Relaxed surfaces of Fe4Al3 (I4/mmm)

Miller indices refer to the conventional cell with roughly a = 3.0 Å, c = 19.4 Å. A slab's termination, or an adsorbate's site, needn't be the most stable one. Unless it was free, the lattice is the bulk crystal's, which may come from another functional.

A (001) slab (6 Al and 8 Fe atoms), relaxed in r2SCAN:
14
Lattice="3.0496 0 0 0 3.0496 0 0 0 31.6413" pbc="T T F"
Al 1.525 1.525 7.073
Fe 0 0 8.352
Fe 1.525 1.525 9.645
Al 0 0 11.016
Fe 1.525 1.525 12.414
Fe 0 0 13.672
Al 1.525 1.525 14.988
Al 0 0 16.653
Fe 1.525 1.525 17.969
Fe 0 0 19.227
Al 1.525 1.525 20.625
Fe 0 0 21.996
Fe 1.525 1.525 23.29
Al 0 0 24.569
